Relaxed crystal structures

CsAgCl2 (Cmcm), relaxed in PBE:
{"group": "Cmcm", "cell": {"a": 4.47, "b": 19.516, "c": 5.786}, "sites": [["Cs", "4c", 0, 0.0856, 0.25], ["Ag", "4c", 0, 0.2993, 0.25], ["Cl", "4c", 0, 0.4295, 0.25], ["Cl", "4c", 0, 0.7265, 0.25]]}

Cs2TiCl6 (Fm-3m), relaxed in PBE:
{"group": "Fm-3m", "cell": {"a": 10.591}, "sites": [["Cs", "8c", 0.25, 0.25, 0.25], ["Ti", "4a", 0, 0, 0], ["Cl", "24e", 0.2234, 0, 0]]}

Cs2SnCl6 (Fm-3m), relaxed in PBE:
{"group": "Fm-3m", "cell": {"a": 10.75}, "sites": [["Cs", "8c", 0.25, 0.25, 0.25], ["Sn", "4a", 0, 0, 0], ["Cl", "24e", 0.2306, 0, 0]]}

CsBrCl2 (R-3m), relaxed in PBE:
{"group": "R-3m", "cell": {"a": 6.458, "c": 12.117}, "sites": [["Cs", "3a", 0, 0, 0], ["Br", "3b", 0, 0, 0.5], ["Cl", "6c", 0, 0, 0.3001]]}

CsNbCl6 (R-3), relaxed in PBE:
{"group": "R-3", "cell": {"a": 10.099, "c": 9.156}, "sites": [["Cs", "3b", 0, 0, 0.5], ["Nb", "3a", 0, 0, 0], ["Cl", "18f", 0.1434, 0.2176, 0.1507]]}

Cs2MnCl4 (I4/mmm), relaxed in PBE:
{"group": "I4/mmm", "cell": {"a": 5.192, "c": 17.043}, "sites": [["Cs", "4e", 0, 0, 0.3575], ["Mn", "2a", 0, 0, 0], ["Cl", "4c", 0, 0.5, 0], ["Cl", "4e", 0, 0, 0.1469]]}

Cs2SnCl6 (P-3m1), relaxed in PBE:
{"group": "P-3m1", "cell": {"a": 7.448, "c": 6.489}, "sites": [["Cs", "2d", "1/3", "2/3", 0.757], ["Sn", "1a", 0, 0, 0], ["Cl", "6i", 0.1585, 0.8415, 0.2165]]}

CsTi2Cl9 (R3m), no spin, relaxed in PBE:
{"group": "R3m", "cell": {"a": 7.594, "c": 27.513}, "sites": [["Cs", "3a", 0, 0, 0.6667], ["Ti", "3a", 0, 0, 0.064], ["Ti", "3a", 0, 0, 0.9362], ["Cl", "9b", 0.1395, 0.8605, 0], ["Cl", "9b", 0.8507, 0.1493, 0.1022], ["Cl", "9b", 0.8507, 0.1493, 0.8979]]}
